Relaxed structures: Fm-3m K2O(110) on F-43m CdTe(110)

1 cell of K2O(110) on 1 of CdTe(110), with [1-10] along [1-10]; the film is strained by +3.1% and +3.1% in the plane and −2.2% along its normal. The learned potential PET-MAD placed the film on the substrate, for up to three pairs of terminations. DFT then relaxed up to 6 Å on each side of the interface, with the rest of the substrate held and the rest of the film rigid, and the same atoms of each slab alone.

The interface (10 Cd, 18 K, 9 O and 10 Te atoms), relaxed in r2SCAN+rVV10:
47
Lattice="4.6152 0 0 0 6.5269 0 0 0 56" pbc="T T F"
Te 4.613 5.041 7.603
Cd 2.304 3.733 8.41
Cd 4.614 6.459 10.024
Te 2.305 1.579 10.152
Cd 2.308 3.264 12.414
Te 0 4.895 12.414
Cd 0 0 14.722
Te 2.308 1.632 14.722
Cd 2.308 3.264 17.029
Te 0 4.895 17.029
Cd 0 0 19.337
Te 2.308 1.632 19.337
Cd 2.308 3.264 21.644
Te 0 4.895 21.644
Cd 0 0 23.952
Te 2.308 1.632 23.952
Cd 2.306 3.43 26.08
Te 4.614 5.013 26.386
Te 2.302 1.698 28.298
Cd 4.61 0.184 28.8
K 2.3 4.483 30.127
O 4.609 5.99 30.841
K 2.3 0.836 31.348
K 4.607 4.393 32.882
K 4.607 1.298 33.19
O 2.299 2.752 33.154
K 2.3 4.477 35.182
O 4.607 6.121 35.215
K 2.299 1.167 35.316
K 4.607 1.232 37.414
O 2.3 2.859 37.415
K 4.607 4.486 37.415
K 2.3 1.222 39.603
K 2.3 4.495 39.602
O 4.607 6.123 39.603
K 4.607 1.232 41.791
O 2.3 2.859 41.791
K 4.607 4.486 41.791
K 2.3 1.222 43.979
K 2.3 4.495 43.979
O 4.607 6.123 43.98
K 4.606 1.257 46.142
K 4.607 4.461 46.139
O 2.294 2.861 46.28
O 4.598 6.123 48.123
K 2.296 1.11 48.41
K 2.304 4.629 48.404

The strained slab of Fm-3m K2O(110) alone (18 K and 9 O atoms), relaxed in r2SCAN+rVV10:
27
Lattice="4.6152 0 0 0 6.5269 0 0 0 30.72" pbc="T T F"
K 2.301 1.11 6.572
K 2.304 4.621 6.568
O 4.606 6.123 6.87
O 2.3 2.865 8.684
K 4.608 1.269 8.831
K 4.609 4.456 8.836
K 2.301 1.213 10.969
K 2.301 4.508 10.968
O 4.609 6.133 11.032
K 4.609 1.242 13.156
O 2.302 2.87 13.156
K 4.609 4.497 13.156
K 2.301 1.233 15.344
K 2.301 4.506 15.344
O 4.609 6.133 15.345
K 4.609 1.242 17.532
O 2.302 2.87 17.533
K 4.609 4.497 17.533
K 2.301 1.233 19.721
K 2.301 4.506 19.721
O 4.609 6.133 19.721
K 4.608 1.268 21.884
K 4.609 4.472 21.88
O 2.296 2.872 22.021
O 4.6 6.134 23.864
K 2.306 4.64 24.145
K 2.298 1.121 24.152
